Relaxed structures from a DFT study of these cases:
- Mo(C6H6)2 adsorbed on a full inhibitor layer of acetic acid (bound by AcOH + NH2* → C2H3O2* + NH3; 4.3 per nm²) on amorphous Si3N4 with 4.3 NH2 and 4.3 NH per nm²
- the reaction [C2H3O2]* + Mo(C6H6)2 → [C2H3O2]Mo(C6H6)* + C6H6 at a full inhibitor layer of acetic acid (bound by AcOH + NH2* → C2H3O2* + NH3; 4.3 per nm²) on amorphous Si3N4 with 4.3 NH2 and 4.3 NH per nm²
- the reaction Mo(C6H6)2 → Mo(C6H6)* + C6H6 at a full inhibitor layer of acetic acid (bound by AcOH + NH2* → C2H3O2* + NH3; 4.3 per nm²) on amorphous Si3N4 with 4.3 NH2 and 4.3 NH per nm²
- Mo(C6H6)2 adsorbed on a full inhibitor layer of acetic acid (bound by AcOH + NH2* → C2H3O2* + NH3; 4.3 per nm²), less one molecule per cell, on amorphous Si3N4 with 4.3 NH2 and 4.3 NH per nm²
- the reaction [C2H3O2]* + Mo(C6H6)2 → [C2H3O2]Mo(C6H6)* + C6H6 at a full inhibitor layer of acetic acid (bound by AcOH + NH2* → C2H3O2* + NH3; 4.3 per nm²), less one molecule per cell, on amorphous Si3N4 with 4.3 NH2 and 4.3 NH per nm²
- the reaction Mo(C6H6)2 → Mo(C6H6)* + C6H6 at a full inhibitor layer of acetic acid (bound by AcOH + NH2* → C2H3O2* + NH3; 4.3 per nm²), less one molecule per cell, on amorphous Si3N4 with 4.3 NH2 and 4.3 NH per nm²

They can include metastable forms and reference structures, such as a clean host or a free molecule. Learned potentials proposed many of the starting structures, and made any amorphous part.

A slab (C22H45MoN41O10Si31), relaxed in r2SCAN+rVV10 with the first 39 atoms held:
150
Lattice="10.7284 0 0 0.5929 10.8538 0 0 0 27.5" pbc="T T F"
H 2.188 4.547 6
H 5.754 2.33 6.18
H 10.494 4.261 6.169
H 3.997 7.335 6.398
H 6.981 8.052 6.417
H 3.483 2.948 6.589
H 6.258 10.457 6.727
H 5.228 4.859 6.786
Si 1.007 4.577 6.898
H 1.956 8.568 7.009
H 10.335 1.802 7.178
N 3.734 6.919 7.282
Si 5.192 1.868 7.478
N 3.711 2.662 7.536
N 8.811 6.255 7.483
H 2.967 10.382 7.474
N 5.474 0.144 7.553
H 8.732 0.884 7.605
H 11.187 8.916 7.608
N 0.959 6.191 7.706
Si 7.428 7.49 7.714
N 8.138 0.096 7.828
Si 4.791 5.75 7.882
Si 2.231 7.385 7.867
N 10.335 8.554 8.019
N 1.193 3.546 8.275
Si 10.277 6.88 8.401
N 3.258 10.443 8.433
Si 10.619 2.415 8.501
N 6.178 6.616 8.522
Si 6.697 0.455 8.707
N 6.376 2.136 8.839
Si 2.889 3.427 8.774
Si 9.291 9.658 8.783
Si 8.696 4.95 8.914
N 7.897 8.588 8.904
N 9.094 3.269 8.985
N 3.942 4.813 9.137
N 2.371 7.853 9.543
Si 2.262 0.794 9.617
N 0.539 1.146 9.577
Si 3.481 9.259 9.633
Si 7.491 3.038 9.839
N 9.798 5.96 9.791
N 7.271 4.746 9.885
N 3.082 2.264 9.991
N 4.976 8.628 10.004
Si 6.629 8.923 10.026
Si 6.418 6.202 10.213
N 7.107 10.53 10.34
N 9.647 10.515 10.31
Si 3.934 5.087 10.832
N 3.415 10.557 10.807
Si 10.521 0.26 10.904
Si 1.972 7.065 11.102
N 7.027 7.599 11.089
N 5.01 6.288 11.24
N 2.302 5.333 11.276
N 7.768 2.497 11.476
Si 10.031 5.744 11.456
Si 8.428 10.292 11.503
Si 3.668 2.457 11.605
N 4.665 3.796 11.639
Si 4.716 7.945 11.633
N 0.962 9.679 11.618
N 0.389 7.043 11.747
N 10.507 4.098 11.816
N 3.041 7.997 12.137
N 4.745 1.26 12.159
N 10.468 1.354 12.294
Si 9.419 2.754 12.273
Si 1.437 4.233 12.329
N 8.98 8.828 12.346
Si 4.373 10.711 12.257
Si 10.653 8.554 12.43
Si 6.442 1.705 12.502
N 8.725 6.015 12.525
Si 7.939 7.495 12.504
N 2.219 2.701 12.552
H 4.91 4.105 12.578
N 5.233 9.283 12.616
Si 2.145 9.362 12.842
N 7.307 0.294 12.853
Si 1.281 1.395 13.204
H 8.517 5.355 13.266
N 2.927 10.846 13.3
H 5.892 9.289 13.379
H 7.691 0.14 13.776
O 9.048 3.189 13.831
O 6.26 2.67 13.866
O 1.297 4.952 13.861
O 7.014 7.659 13.879
N 0.874 8.794 13.878
O 3.505 5.15 14.192
C 2.365 5.318 14.577
H 0.962 8.121 14.626
O 0.855 1.833 14.739
O 6.938 5.606 14.79
C 6.537 6.743 14.756
O 5.38 0.958 15.033
C 5.666 2.132 14.964
C 8.928 2.612 15.046
H 4.617 7.568 14.986
O 8.643 1.451 15.21
H 9.473 9.57 15.403
H 4.758 3.918 15.638
C 5.475 7.33 15.622
H 9.637 7.089 15.732
H 3.223 0.557 15.789
C 1.599 1.912 15.878
C 2.027 5.955 15.891
C 5.409 3.136 16.035
H 8.571 4.49 15.952
H 0.956 6.073 16.038
H 2.531 6.921 15.961
C 9.179 3.603 16.132
H 10.23 3.896 16.089
H 5.835 8.259 16.067
H 2.257 10.636 16.051
C 8.925 9.09 16.206
C 2.268 0.649 16.314
H 6.339 3.632 16.312
H 5.179 6.619 16.388
C 9.04 7.692 16.41
O 1.655 2.952 16.482
H 2.422 5.317 16.683
H 7.456 0.079 16.918
H 4.952 2.647 16.891
H 8.962 3.163 17.103
C 8.12 9.865 17.075
H 2.46 0.698 17.383
C 8.356 7.069 17.487
H 1.852 8.923 17.456
H 8.452 6.002 17.647
H 0.217 0.256 18.114
C 7.439 9.244 18.152
Mo 9.65 8.733 18.343
C 1.188 8.975 18.311
C 7.558 7.847 18.361
H 1.316 6.849 18.743
C 0.611 10.214 18.689
H 6.838 9.842 18.828
C 0.886 7.798 19.04
H 7.044 7.375 19.191
C 10.467 10.275 19.802
H 9.421 0.365 20.082
C 10.736 7.86 20.149
C 10.165 9.099 20.532
H 10.49 6.957 20.696
H 9.482 9.144 21.372

A slab (C22H45MoN41O10Si31), relaxed in r2SCAN+rVV10 with the first 39 atoms held:
150
Lattice="10.7284 0 0 0.5929 10.8538 0 0 0 27.5" pbc="T T F"
H 2.188 4.547 6
H 5.754 2.33 6.18
H 10.494 4.261 6.169
H 3.997 7.335 6.398
H 6.981 8.052 6.417
H 3.483 2.948 6.589
H 6.258 10.457 6.727
H 5.228 4.859 6.786
Si 1.007 4.577 6.898
H 1.956 8.568 7.009
H 10.335 1.802 7.178
N 3.734 6.919 7.282
Si 5.192 1.868 7.478
N 3.711 2.662 7.536
N 8.811 6.255 7.483
H 2.967 10.382 7.474
N 5.474 0.144 7.553
H 8.732 0.884 7.605
H 11.187 8.916 7.608
N 0.959 6.191 7.706
Si 7.428 7.49 7.714
N 8.138 0.096 7.828
Si 4.791 5.75 7.882
Si 2.231 7.385 7.867
N 10.335 8.554 8.019
N 1.193 3.546 8.275
Si 10.277 6.88 8.401
N 3.258 10.443 8.433
Si 10.619 2.415 8.501
N 6.178 6.616 8.522
Si 6.697 0.455 8.707
N 6.376 2.136 8.839
Si 2.889 3.427 8.774
Si 9.291 9.658 8.783
Si 8.696 4.95 8.914
N 7.897 8.588 8.904
N 9.094 3.269 8.985
N 3.942 4.813 9.137
N 2.371 7.853 9.543
Si 2.261 0.794 9.617
N 0.538 1.146 9.577
Si 3.482 9.259 9.633
Si 7.491 3.038 9.839
N 9.798 5.961 9.791
N 7.271 4.745 9.884
N 3.081 2.264 9.99
N 4.976 8.628 10.004
Si 6.629 8.922 10.026
Si 6.418 6.202 10.214
N 7.106 10.53 10.34
N 9.646 10.516 10.311
Si 3.934 5.088 10.831
N 3.416 10.556 10.806
Si 10.519 0.261 10.904
Si 1.972 7.065 11.103
N 7.028 7.599 11.089
N 5.011 6.288 11.241
N 2.302 5.334 11.277
N 7.769 2.499 11.478
Si 10.031 5.745 11.456
Si 8.426 10.293 11.504
Si 3.667 2.457 11.604
N 4.664 3.796 11.638
Si 4.716 7.945 11.633
N 0.962 9.681 11.617
N 0.389 7.044 11.747
N 10.508 4.1 11.817
N 3.041 7.997 12.138
N 4.745 1.261 12.156
N 10.466 1.355 12.295
Si 9.418 2.757 12.275
Si 1.437 4.233 12.33
N 8.98 8.83 12.347
Si 4.375 10.711 12.257
Si 10.653 8.556 12.429
Si 6.44 1.708 12.501
N 8.722 6.013 12.522
Si 7.939 7.495 12.505
N 2.217 2.7 12.552
H 4.906 4.104 12.578
N 5.235 9.283 12.615
Si 2.145 9.362 12.841
N 7.302 0.295 12.853
Si 1.281 1.394 13.203
H 8.541 5.368 13.284
N 2.929 10.846 13.298
H 5.887 9.285 13.384
H 7.695 0.15 13.774
O 9.056 3.192 13.837
O 6.26 2.679 13.862
O 1.301 4.949 13.864
O 7.014 7.653 13.879
N 0.874 8.794 13.877
O 3.51 5.118 14.197
C 2.372 5.292 14.586
H 0.966 8.11 14.614
O 0.859 1.817 14.743
O 7.012 5.624 14.846
C 6.563 6.741 14.774
H 4.6 7.47 14.947
O 5.348 0.982 15.026
C 5.661 2.15 14.961
C 8.936 2.611 15.05
O 8.624 1.456 15.21
H 9.43 9.682 15.42
H 4.811 3.958 15.649
C 5.459 7.302 15.604
H 3.201 0.482 15.808
H 9.785 7.237 15.833
C 1.627 1.889 15.868
C 2.042 5.928 15.903
H 2.43 6.95 15.91
C 5.437 3.152 16.039
H 8.644 4.492 15.98
H 5.763 8.264 16.02
C 9.226 3.584 16.142
H 10.286 3.845 16.091
H 0.974 5.932 16.105
H 2.207 10.611 16.064
C 8.877 9.178 16.204
C 2.244 0.606 16.323
H 6.383 3.614 16.32
O 1.741 2.939 16.445
H 5.187 6.605 16.391
C 9.099 7.8 16.457
H 2.555 5.376 16.689
H 7.206 0.098 16.811
H 4.963 2.673 16.892
C 7.957 9.899 17.004
H 9.005 3.14 17.11
H 2.429 0.66 17.393
C 8.416 7.147 17.514
H 8.597 6.097 17.711
H 1.781 9.023 17.749
H 0.11 0.423 17.99
C 7.273 9.248 18.061
C 7.505 7.873 18.322
Mo 9.503 8.948 18.387
C 1.038 9.193 18.52
H 6.582 9.807 18.682
C 11.17 10.471 18.663
H 6.99 7.38 19.139
H 1.098 7.147 19.253
C 0.657 8.13 19.377
C 10.197 10.689 19.669
H 9.13 0.805 19.762
C 10.417 8.352 20.388
C 9.826 9.63 20.535
H 10.118 7.539 21.039
H 9.076 9.795 21.299

A slab (C22H45MoN41O10Si31), relaxed in r2SCAN+rVV10 with the first 39 atoms held:
150
Lattice="10.7284 0 0 0.5929 10.8538 0 0 0 27.5" pbc="T T F"
H 2.188 4.547 6
H 5.754 2.33 6.18
H 10.494 4.261 6.169
H 3.997 7.335 6.398
H 6.981 8.052 6.417
H 3.483 2.948 6.589
H 6.258 10.457 6.727
H 5.228 4.859 6.786
Si 1.007 4.577 6.898
H 1.956 8.568 7.009
H 10.335 1.802 7.178
N 3.734 6.919 7.282
Si 5.192 1.868 7.478
N 3.711 2.662 7.536
N 8.811 6.255 7.483
H 2.967 10.382 7.474
N 5.474 0.144 7.553
H 8.732 0.884 7.605
H 11.187 8.916 7.608
N 0.959 6.191 7.706
Si 7.428 7.49 7.714
N 8.138 0.096 7.828
Si 4.791 5.75 7.882
Si 2.231 7.385 7.867
N 10.335 8.554 8.019
N 1.193 3.546 8.275
Si 10.277 6.88 8.401
N 3.258 10.443 8.433
Si 10.619 2.415 8.501
N 6.178 6.616 8.522
Si 6.697 0.455 8.707
N 6.376 2.136 8.839
Si 2.889 3.427 8.774
Si 9.291 9.658 8.783
Si 8.696 4.95 8.914
N 7.897 8.588 8.904
N 9.094 3.269 8.985
N 3.942 4.813 9.137
N 2.371 7.853 9.543
Si 2.262 0.794 9.618
N 0.539 1.143 9.572
Si 3.48 9.261 9.636
Si 7.49 3.038 9.838
N 9.798 5.96 9.789
N 7.27 4.745 9.883
N 3.082 2.265 9.991
N 4.975 8.63 10.008
Si 6.629 8.923 10.026
Si 6.417 6.201 10.212
N 7.107 10.53 10.342
N 9.646 10.509 10.311
Si 3.933 5.088 10.832
N 3.413 10.559 10.812
Si 10.519 0.259 10.898
Si 1.972 7.066 11.101
N 7.03 7.597 11.086
N 5.011 6.289 11.239
N 2.3 5.334 11.273
N 7.767 2.5 11.476
Si 10.034 5.744 11.453
Si 8.427 10.293 11.507
Si 3.667 2.455 11.607
N 4.659 3.798 11.645
Si 4.713 7.944 11.635
N 0.961 9.685 11.623
N 0.388 7.045 11.743
N 10.51 4.1 11.815
N 3.04 8 12.133
N 4.747 1.259 12.158
N 10.463 1.357 12.279
Si 9.418 2.756 12.264
Si 1.44 4.232 12.329
Si 4.373 10.712 12.265
Si 10.654 8.555 12.431
N 8.978 8.829 12.356
Si 6.44 1.709 12.507
N 2.214 2.697 12.549
N 8.724 6.01 12.518
Si 7.94 7.49 12.497
H 4.9 4.106 12.585
N 5.234 9.281 12.619
Si 2.146 9.361 12.844
N 7.31 0.299 12.857
Si 1.276 1.393 13.193
H 8.545 5.366 13.281
N 2.93 10.845 13.314
H 5.886 9.286 13.388
H 7.706 0.155 13.777
O 9.061 3.182 13.831
O 6.261 2.679 13.864
O 1.312 4.933 13.864
O 7.008 7.635 13.88
N 0.88 8.778 13.874
O 3.512 5.27 14.177
C 2.37 5.348 14.577
H 0.976 8.082 14.599
O 0.779 1.712 14.735
C 6.633 6.728 14.811
O 7.092 5.614 14.862
O 5.379 0.973 15.041
C 5.69 2.14 14.978
C 8.976 2.624 15.053
H 4.837 7.793 15.224
O 8.602 1.494 15.252
H 8.785 8.098 15.58
H 4.831 3.922 15.707
C 1.564 1.855 15.839
C 5.647 7.306 15.771
H 10.394 3.936 15.924
C 1.989 5.913 15.913
O 2.356 2.753 15.952
H 8.735 4.48 16.043
H 0.936 6.189 15.966
C 5.503 3.139 16.066
C 9.374 3.599 16.114
H 2.622 6.768 16.149
H 10.643 9.615 16.172
H 6.454 3.621 16.291
H 5.257 6.525 16.418
H 6.162 8.068 16.365
H 2.128 10.691 16.433
C 9.267 7.989 16.545
H 2.18 5.138 16.659
C 1.275 0.809 16.862
H 5.084 2.652 16.94
C 10.332 8.861 16.883
H 6.408 10.414 16.976
H 0.202 0.782 17.07
H 9.294 3.148 17.101
H 7.996 6.358 17.225
H 7.759 1.027 17.408
C 8.823 7.013 17.474
H 1.848 0.99 17.767
C 6.924 10.34 17.926
C 10.963 8.744 18.147
C 7.427 0.346 18.182
H 1.042 9.415 18.418
Mo 8.738 9.053 18.486
C 9.45 6.903 18.74
H 5.68 8.741 18.716
C 6.517 9.404 18.909
C 10.521 7.768 19.076
C 8.108 0.274 19.423
H 9.102 6.165 19.455
H 8.952 0.926 19.617
H 10.99 7.697 20.051
C 7.2 9.329 20.148
C 8.291 10.194 20.407
H 6.887 8.612 20.898
H 8.817 10.135 21.352

A slab (C10H33N41O10Si31), relaxed in r2SCAN+rVV10 with the first 39 atoms held:
125
Lattice="10.7284 0 0 0.5929 10.8538 0 0 0 25" pbc="T T F"
H 2.188 4.547 6
H 5.754 2.33 6.18
H 10.494 4.261 6.169
H 3.997 7.335 6.398
H 6.981 8.052 6.418
H 3.483 2.948 6.589
H 6.258 10.457 6.727
H 5.228 4.859 6.786
Si 1.007 4.577 6.898
H 1.956 8.568 7.009
H 10.335 1.802 7.179
N 3.734 6.919 7.282
Si 5.192 1.868 7.478
N 3.711 2.662 7.536
N 8.811 6.255 7.483
H 2.967 10.382 7.474
N 5.474 0.144 7.553
H 8.732 0.884 7.606
H 11.187 8.916 7.608
N 0.959 6.191 7.706
Si 7.428 7.49 7.714
N 8.138 0.096 7.828
Si 4.791 5.75 7.882
Si 2.231 7.385 7.867
N 10.335 8.554 8.019
N 1.193 3.546 8.275
Si 10.277 6.88 8.401
N 3.258 10.443 8.433
Si 10.619 2.415 8.501
N 6.178 6.616 8.522
Si 6.697 0.455 8.707
N 6.376 2.136 8.839
Si 2.889 3.427 8.774
Si 9.291 9.658 8.783
Si 8.696 4.95 8.914
N 7.897 8.588 8.904
N 9.094 3.269 8.985
N 3.942 4.813 9.137
N 2.371 7.853 9.543
Si 2.262 0.793 9.616
N 0.539 1.148 9.575
Si 3.48 9.26 9.637
Si 7.491 3.038 9.842
N 9.795 5.963 9.791
N 7.271 4.747 9.885
N 3.081 2.264 9.988
N 4.976 8.628 10.001
Si 6.626 8.925 10.021
Si 6.414 6.202 10.216
N 7.103 10.531 10.339
N 9.646 10.524 10.306
Si 3.934 5.084 10.831
N 3.412 10.558 10.809
Si 10.519 0.265 10.901
Si 1.979 7.066 11.102
N 7.008 7.609 11.105
N 5.008 6.285 11.24
N 2.302 5.332 11.272
N 7.768 2.5 11.483
Si 10.036 5.746 11.454
Si 8.427 10.297 11.499
Si 3.668 2.451 11.601
N 4.664 3.791 11.637
Si 4.731 7.946 11.637
N 0.965 9.686 11.614
N 0.395 7.043 11.744
N 10.509 4.102 11.823
N 3.048 8.004 12.13
N 4.745 1.253 12.15
N 10.463 1.358 12.29
Si 9.417 2.761 12.279
Si 1.442 4.232 12.328
N 8.989 8.83 12.324
Si 4.366 10.709 12.265
Si 10.66 8.557 12.42
Si 6.435 1.703 12.504
N 2.219 2.698 12.549
N 8.718 6.01 12.514
Si 7.951 7.5 12.501
H 4.905 4.1 12.577
N 5.212 9.277 12.649
Si 2.146 9.361 12.84
N 7.281 0.276 12.858
Si 1.277 1.395 13.201
H 8.579 5.392 13.306
H 6.003 9.362 13.267
N 2.922 10.847 13.305
H 7.767 0.217 13.749
O 9.062 3.18 13.848
O 6.258 2.672 13.863
O 1.319 4.949 13.859
O 7.061 7.684 13.898
N 0.875 8.783 13.871
O 3.525 5.211 14.17
C 2.384 5.346 14.563
H 0.977 8.073 14.581
O 0.846 1.802 14.738
C 6.687 6.82 14.868
O 5.252 1.025 15.032
C 5.617 2.174 14.961
C 8.954 2.556 15.043
O 7.179 5.727 14.996
H 4.748 7.614 15.101
O 8.63 1.401 15.168
H 4.848 4.033 15.609
C 5.617 7.405 15.73
H 2.839 0.138 15.923
C 1.612 1.837 15.868
C 2.034 5.975 15.877
C 5.426 3.204 16.02
H 0.961 6.115 15.99
H 2.561 6.925 15.974
H 10.316 3.793 16.075
H 8.656 4.379 16.088
H 5.954 8.359 16.139
C 9.273 3.484 16.168
O 1.936 2.892 16.346
H 6.391 3.617 16.312
H 1.735 10.641 16.258
C 1.946 0.499 16.441
H 5.348 6.712 16.522
H 2.387 5.312 16.667
H 4.911 2.763 16.869
H 9.115 2.983 17.12
H 2.166 0.601 17.5

A slab (C10H33N41O10Si31), relaxed in r2SCAN+rVV10 with the first 39 atoms held:
125
Lattice="10.7284 0 0 0.5929 10.8538 0 0 0 25" pbc="T T F"
H 2.188 4.547 6
H 5.754 2.33 6.18
H 10.494 4.261 6.169
H 3.997 7.335 6.398
H 6.981 8.052 6.418
H 3.483 2.948 6.589
H 6.258 10.457 6.727
H 5.228 4.859 6.786
Si 1.007 4.577 6.898
H 1.956 8.568 7.009
H 10.335 1.802 7.179
N 3.734 6.919 7.282
Si 5.192 1.868 7.478
N 3.711 2.662 7.536
N 8.811 6.255 7.483
H 2.967 10.382 7.474
N 5.474 0.144 7.553
H 8.732 0.884 7.606
H 11.187 8.916 7.608
N 0.959 6.191 7.706
Si 7.428 7.49 7.714
N 8.138 0.096 7.828
Si 4.791 5.75 7.882
Si 2.231 7.385 7.867
N 10.335 8.554 8.019
N 1.193 3.546 8.275
Si 10.277 6.88 8.401
N 3.258 10.443 8.433
Si 10.619 2.415 8.501
N 6.178 6.616 8.522
Si 6.697 0.455 8.707
N 6.376 2.136 8.839
Si 2.889 3.427 8.774
Si 9.291 9.658 8.783
Si 8.696 4.95 8.914
N 7.897 8.588 8.904
N 9.094 3.269 8.985
N 3.942 4.813 9.137
N 2.371 7.853 9.543
Si 2.261 0.793 9.617
N 0.538 1.143 9.573
Si 3.484 9.26 9.635
Si 7.493 3.038 9.838
N 9.795 5.963 9.79
N 7.269 4.744 9.88
N 3.082 2.263 9.989
N 4.978 8.629 10.013
Si 6.633 8.919 10.032
Si 6.419 6.2 10.213
N 7.105 10.529 10.344
N 9.643 10.51 10.314
Si 3.931 5.091 10.83
N 3.418 10.559 10.809
Si 10.515 0.261 10.9
Si 1.968 7.066 11.102
N 7.044 7.589 11.085
N 5.011 6.289 11.239
N 2.298 5.334 11.272
N 7.774 2.502 11.475
Si 10.029 5.747 11.452
Si 8.422 10.297 11.514
Si 3.668 2.455 11.603
N 4.659 3.798 11.634
Si 4.707 7.941 11.638
N 0.962 9.686 11.623
N 0.385 7.046 11.749
N 10.506 4.103 11.817
N 3.036 7.996 12.137
N 4.748 1.264 12.161
N 10.465 1.359 12.282
Si 9.417 2.761 12.276
Si 1.437 4.229 12.321
Si 4.381 10.712 12.26
Si 10.653 8.56 12.435
N 8.978 8.834 12.361
Si 6.443 1.718 12.502
N 2.216 2.698 12.545
N 8.708 5.996 12.515
Si 7.943 7.491 12.502
H 4.913 4.101 12.571
N 5.247 9.281 12.607
Si 2.147 9.363 12.843
N 7.298 0.303 12.863
Si 1.28 1.391 13.191
N 2.937 10.843 13.309
H 8.707 5.458 13.376
H 5.816 9.247 13.438
H 7.742 0.207 13.77
O 6.281 2.73 13.828
O 9.082 3.169 13.855
O 1.303 4.93 13.86
O 6.978 7.6 13.867
N 0.881 8.785 13.879
O 3.5 5.258 14.177
C 2.355 5.34 14.573
H 0.987 8.084 14.597
O 0.819 1.737 14.733
C 5.697 2.26 14.972
C 6.964 6.904 15.021
O 5.345 1.113 15.094
C 9.011 2.553 15.058
O 8.608 1.427 15.21
O 7.818 6.103 15.316
H 4.877 6.944 15.292
H 4.821 4.056 15.631
C 1.614 1.772 15.842
C 5.769 7.247 15.848
H 10.453 3.839 15.927
C 1.976 5.903 15.91
C 5.554 3.333 15.996
H 0.92 6.165 15.956
H 5.719 8.326 16.001
O 2.286 2.734 16.103
H 6.498 3.865 16.119
H 2.602 6.764 16.143
H 2.478 10.559 16.083
C 9.459 3.456 16.161
H 8.796 4.319 16.218
C 1.485 0.537 16.667
H 2.173 5.129 16.654
H 0.428 0.323 16.837
H 5.807 6.725 16.8
H 5.211 2.905 16.933
H 9.463 2.914 17.104
H 2.028 0.641 17.602

A slab (C16H39MoN41O10Si31), relaxed in r2SCAN+rVV10 with the first 39 atoms held:
138
Lattice="10.7284 0 0 0.5929 10.8538 0 0 0 27.5" pbc="T T F"
H 2.188 4.547 6
H 5.754 2.33 6.18
H 10.494 4.261 6.169
H 3.997 7.335 6.398
H 6.981 8.052 6.417
H 3.483 2.948 6.589
H 6.258 10.457 6.727
H 5.228 4.859 6.786
Si 1.007 4.577 6.898
H 1.956 8.568 7.009
H 10.335 1.802 7.178
N 3.734 6.919 7.282
Si 5.192 1.868 7.478
N 3.711 2.662 7.536
N 8.811 6.255 7.483
H 2.967 10.382 7.474
N 5.474 0.144 7.553
H 8.732 0.884 7.605
H 11.187 8.916 7.608
N 0.959 6.191 7.706
Si 7.428 7.49 7.714
N 8.138 0.096 7.828
Si 4.791 5.75 7.882
Si 2.231 7.385 7.867
N 10.335 8.554 8.019
N 1.193 3.546 8.275
Si 10.277 6.88 8.401
N 3.258 10.443 8.433
Si 10.619 2.415 8.501
N 6.178 6.616 8.522
Si 6.697 0.455 8.707
N 6.376 2.136 8.839
Si 2.889 3.427 8.774
Si 9.291 9.658 8.783
Si 8.696 4.95 8.914
N 7.897 8.588 8.904
N 9.094 3.269 8.985
N 3.942 4.813 9.137
N 2.371 7.853 9.543
Si 2.261 0.795 9.613
N 0.539 1.137 9.562
Si 3.478 9.263 9.635
Si 7.491 3.036 9.839
N 9.805 5.959 9.797
N 7.269 4.743 9.881
N 3.1 2.252 9.971
N 4.971 8.64 10.027
Si 6.631 8.915 10.03
Si 6.414 6.199 10.212
N 7.105 10.526 10.334
N 9.647 10.504 10.317
Si 3.928 5.096 10.829
N 3.401 10.559 10.815
Si 10.524 0.259 10.899
Si 1.954 7.074 11.112
N 7.046 7.582 11.068
N 5.001 6.299 11.24
N 2.292 5.345 11.267
N 7.777 2.489 11.473
Si 10.022 5.746 11.47
Si 8.419 10.296 11.506
Si 3.692 2.458 11.578
N 4.681 3.801 11.612
Si 4.69 7.947 11.644
N 0.943 9.678 11.636
N 11.104 7.054 11.784
N 10.501 4.106 11.857
N 4.756 1.261 12.157
N 3.017 7.998 12.163
N 10.512 1.364 12.263
Si 9.43 2.733 12.276
Si 1.448 4.233 12.324
Si 4.382 10.715 12.256
N 8.938 8.826 12.377
Si 6.455 1.714 12.516
N 2.239 2.708 12.495
N 8.703 5.998 12.521
Si 7.903 7.472 12.509
Si 10.617 8.569 12.453
H 4.908 4.098 12.56
N 5.261 9.284 12.604
Si 2.132 9.379 12.85
N 7.356 0.332 12.856
Si 1.318 1.419 13.182
H 8.567 5.389 13.323
N 2.939 10.846 13.316
H 5.657 9.196 13.529
O 6.901 7.509 13.849
H 8.092 10.798 13.779
O 6.26 2.69 13.866
O 9.037 3.021 13.868
O 1.365 4.913 13.874
N 0.833 8.852 13.928
O 3.587 5.06 14.133
C 2.467 5.172 14.588
H 0.942 8.107 14.608
O 0.977 1.934 14.7
C 6.669 6.605 14.839
O 9.222 1.027 14.897
O 5.491 0.937 15.048
C 5.724 2.124 14.985
C 9.149 2.252 14.97
O 7.305 5.589 14.961
H 4.699 7.344 15.148
H 9.151 7.433 15.308
H 7.463 9.329 15.363
H 4.698 3.801 15.709
C 5.567 7.051 15.74
H 1.884 10.462 15.745
C 1.638 1.706 15.877
C 2.177 5.651 15.975
H 2.275 6.74 15.999
Mo 10.248 10.102 15.997
C 5.468 3.113 16.064
C 9.194 8.191 16.086
C 8.243 9.26 16.109
C 9.227 3.033 16.232
H 6.36 3.712 16.242
H 8.567 3.898 16.189
H 10.247 3.415 16.348
H 1.173 5.378 16.287
H 5.912 7.922 16.303
O 2.332 2.562 16.364
H 5.301 6.25 16.423
C 1.285 0.408 16.496
H 2.909 5.231 16.662
H 0.248 0.488 16.967
H 5.125 2.604 16.959
H 10.948 7.306 17.037
C 10.243 8.127 17.044
H 7.104 0.284 17.065
H 8.994 2.389 17.079
C 8.373 10.291 17.094
H 1.951 0.163 17.32
C 10.382 9.186 17.985
C 9.43 10.25 18.041
H 0.507 9.194 18.655
H 8.95 0.193 18.767
